Relaxed surfaces of Cd2MnO4 (Pbam)

Miller indices refer to the conventional cell with roughly a = 5.5 Å, b = 9.8 Å, c = 3.0 Å. A slab's termination, or an adsorbate's site, needn't be the most stable one. Unless it was free, the lattice is the bulk crystal's, which may come from another functional.

A (111) slab (20 Cd, 10 Mn and 40 O atoms, net moment 30 μB), relaxed in r2SCAN+U:
70
Lattice="6.2513 0 0 1.4545 10.0853 0 0 0 26.2298" pbc="T T F"
O 1.025 2.557 7.237
Cd 5.111 2.325 7.632
O 3.495 3.787 7.558
Cd 2.002 7.613 7.613
O 7.302 9.537 7.68
O 6.011 7.254 7.76
O 3.591 0.7 8.096
Mn 1.77 3.878 8.198
Cd 4.557 5.655 8.18
Mn 5.615 9.04 8.242
Cd 1.36 0.658 8.409
O 2.28 5.718 8.65
O 3.791 8.474 8.648
O 6.241 4.274 8.965
O 5.92 1.734 9.76
O 2.027 3.139 9.869
Cd 6.859 6.624 9.944
O 5.851 8.869 10.05
Cd 3.692 1.624 10.224
O 4.656 6.54 10.417
Mn 6.457 3.328 10.614
Mn 4.034 8.332 10.583
O 2.046 0.069 10.654
Cd 3.073 5.047 10.863
Cd 7.547 10.003 11.106
O 2.29 7.753 11.168
O 4.711 3.52 11.405
O 0.854 4.939 11.421
O 4.426 1.005 12.296
O 0.525 2.43 12.322
O 4.371 8.236 12.492
Cd 5.451 6.058 12.56
Cd 2.178 0.949 12.772
O 3.223 5.874 13.006
Mn 5.014 2.621 13.115
Mn 2.615 7.664 13.115
O 2.007 9.454 13.224
Cd 1.598 4.294 13.458
O 7.111 7.092 13.738
Cd 6.031 9.269 13.67
O 3.25 2.813 13.908
O 5.601 4.237 13.934
O 2.922 0.304 14.809
O 5.316 1.722 14.825
Cd 3.934 5.325 15.124
O 2.941 7.575 15.062
Cd 0.703 0.195 15.366
Mn 3.571 1.915 15.616
O 1.729 5.174 15.576
Mn 1.196 6.996 15.647
O 6.826 8.788 15.812
Cd 6.335 3.619 16.006
O 5.63 6.458 16.18
Cd 4.623 8.704 16.286
O 1.749 2.104 16.36
O 4.107 3.508 16.47
O 3.787 0.969 17.265
O 1.44 6.854 17.582
O 2.95 9.61 17.58
Cd 2.416 4.585 17.821
Mn 2.006 1.365 18.031
Mn 5.867 6.288 17.987
O 6.437 4.542 18.133
Cd 6.925 9.673 18.05
O 4.18 5.791 18.549
O 5.471 8.074 18.47
Cd 4.916 2.918 18.597
Cd 3.229 7.715 18.617
O 0.281 1.455 18.672
O 2.751 2.686 18.993

A (101) slab (16 Cd, 8 Mn and 32 O atoms, net moment 24 μB), relaxed in r2SCAN+U:
56
Lattice="6.2513 0 0 0 9.7332 0 0 0 25.1211" pbc="T T F"
O 0.976 3.222 7.585
O 3.403 4.421 7.602
Cd 5.103 3.072 7.985
Cd 4.358 6.32 7.952
Mn 1.685 4.781 8.182
O 2.165 6.644 8.17
O 5.94 0.298 8.805
O 6.166 5.356 8.768
O 3.633 1.642 8.856
Cd 0.716 8.051 8.987
Cd 1.39 1.674 9.165
Mn 4.252 0.038 9.465
O 4.688 7.912 9.456
O 1.958 4.519 9.98
O 2.427 9.293 10.041
O 5.869 3.158 10.228
Cd 2.995 6.696 10.461
Mn 0.159 4.92 10.632
Cd 3.662 3.19 10.655
O 0.808 6.693 10.969
O 4.459 0.365 11.254
O 4.675 5.345 11.337
O 2.068 1.778 11.457
Cd 5.462 7.996 11.775
Mn 2.629 0.015 11.9
Cd 6.106 1.767 11.963
O 3.244 7.99 12.292
O 0.491 4.502 12.51
O 0.887 9.369 12.611
O 4.385 3.124 12.829
Mn 5 4.881 13.221
Cd 1.523 6.634 13.158
Cd 2.167 3.13 13.346
O 5.561 6.644 13.665
O 2.953 0.479 13.784
O 3.17 5.232 13.867
O 0.569 1.826 14.152
Mn 1.218 0.053 14.489
Cd 3.966 8.056 14.466
Cd 4.634 1.83 14.66
O 1.76 8.025 14.893
O 5.202 4.426 15.08
O 5.671 9.386 15.141
O 2.94 3.045 15.665
Mn 3.376 4.905 15.657
Cd 6.238 6.541 15.956
Cd 0.661 3.184 16.134
O 1.689 5.165 16.316
O 3.996 6.509 16.265
O 1.462 0.489 16.353
Mn 5.944 9.648 16.939
O 5.464 1.778 16.951
Cd 2.526 7.939 17.136
Cd 3.271 1.453 17.169
O 0.401 8.088 17.536
O 4.226 9.287 17.519

A (010) slab (16 Cd, 8 Mn and 32 O atoms, net moment 24 μB), relaxed in r2SCAN+U with the first 32 atoms held:
56
Lattice="6.0307 0 0 3.0154 5.476 0 0 0 33.9132" pbc="T T F"
O 4.523 3.431 12.057
O 7.538 3.431 12.057
Cd 3.015 5.155 12.123
Cd 6.031 5.155 12.123
O 3.015 1.551 13.425
O 6.031 1.551 13.425
Mn 1.508 2.738 13.824
Mn 4.523 2.738 13.824
O 3.015 3.925 14.223
O 6.031 3.925 14.223
Cd 3.015 0.321 15.525
Cd 6.031 0.321 15.525
O 1.508 2.045 15.592
O 4.523 2.045 15.592
O 4.523 4.783 16.923
O 7.538 4.783 16.923
Cd 3.015 3.059 16.99
Cd 6.031 3.059 16.99
O 3.015 1.187 18.292
O 6.031 1.187 18.292
Mn 1.508 0 18.691
Mn 4.523 0 18.691
O 3.015 4.289 19.09
O 6.031 4.289 19.09
Cd 3.015 2.417 20.392
Cd 6.031 2.417 20.392
O 1.508 0.693 20.459
O 4.523 0.693 20.459
O 4.523 3.431 21.79
O 7.538 3.431 21.79
Cd 3.015 5.155 21.857
Cd 6.031 5.155 21.857
O 7.54 4.689 7.227
Cd 1.513 2.684 7.65
O 2.867 1.116 8.501
O 6.18 1.117 8.501
Mn 7.539 5.425 8.847
Mn 4.524 5.438 9.123
O 3.028 4.286 9.38
O 6.018 4.286 9.379
Cd 3.047 2.428 10.625
Cd 6 2.429 10.623
O 4.523 0.725 10.686
O 1.508 0.712 10.769
O 6.067 1.551 23.116
O 2.991 1.571 23.188
Mn 4.525 2.691 23.518
Mn 7.541 2.771 23.552
O 3.055 3.927 23.945
O 5.994 3.923 23.897
Cd 0.231 0.27 25.165
O 4.7 1.881 25.322
O 1.4 2.306 25.397
Cd 3.013 1.045 26.046
Cd 5.886 3.53 26.184
O 4.687 5.118 26.768

A (130) slab (16 Cd, 8 Mn and 32 O atoms, net moment 24 μB), relaxed in r2SCAN+U:
56
Lattice="3.0154 0 0 0 19.095 0 0 0 25.0888" pbc="T T F"
O 1.508 15.488 7.414
O 1.508 18.59 7.428
O 0 13.141 7.634
Cd 0 17.011 7.702
O 0 3.245 7.987
O 0 5.706 8.101
Cd 0 0.94 8.225
Mn 1.508 4.422 8.249
Cd 0 7.756 8.543
Mn 1.508 14.004 8.492
Cd 0 11.15 8.699
O 1.508 9.367 8.947
O 0 14.734 9.511
O 1.508 12.472 9.73
O 1.508 1.303 9.96
O 0 18.109 10.129
O 1.508 4.357 10.228
O 0 7.938 10.811
Cd 0 2.696 10.913
Mn 1.508 9.176 11.058
Mn 1.508 18.877 11.077
Cd 0 5.687 11.21
O 0 10.394 11.203
Cd 0 12.855 11.329
Cd 0 15.97 11.251
O 0 0.567 12.097
O 1.508 14.35 12.218
O 1.508 17.339 12.219
O 1.508 5.967 12.87
O 1.508 8.956 12.87
O 0 3.644 12.992
Cd 0 7.337 13.837
Cd 0 10.451 13.76
O 0 12.912 13.886
Cd 0 17.619 13.879
Mn 1.508 4.429 14.012
Mn 1.508 14.131 14.031
Cd 0 1.516 14.176
O 0 15.368 14.278
O 1.508 18.949 14.861
O 0 5.198 14.96
O 1.508 2.908 15.128
O 1.508 10.834 15.359
O 0 8.572 15.577
O 1.508 13.939 16.142
Cd 0 12.156 16.39
Cd 0 15.55 16.546
Mn 1.508 9.303 16.596
Mn 1.508 18.884 16.84
Cd 0 3.271 16.863
O 0 17.6 16.988
O 0 0.966 17.102
Cd 0 6.295 17.387
O 0 10.166 17.455
O 1.508 4.716 17.661
O 1.508 7.818 17.675
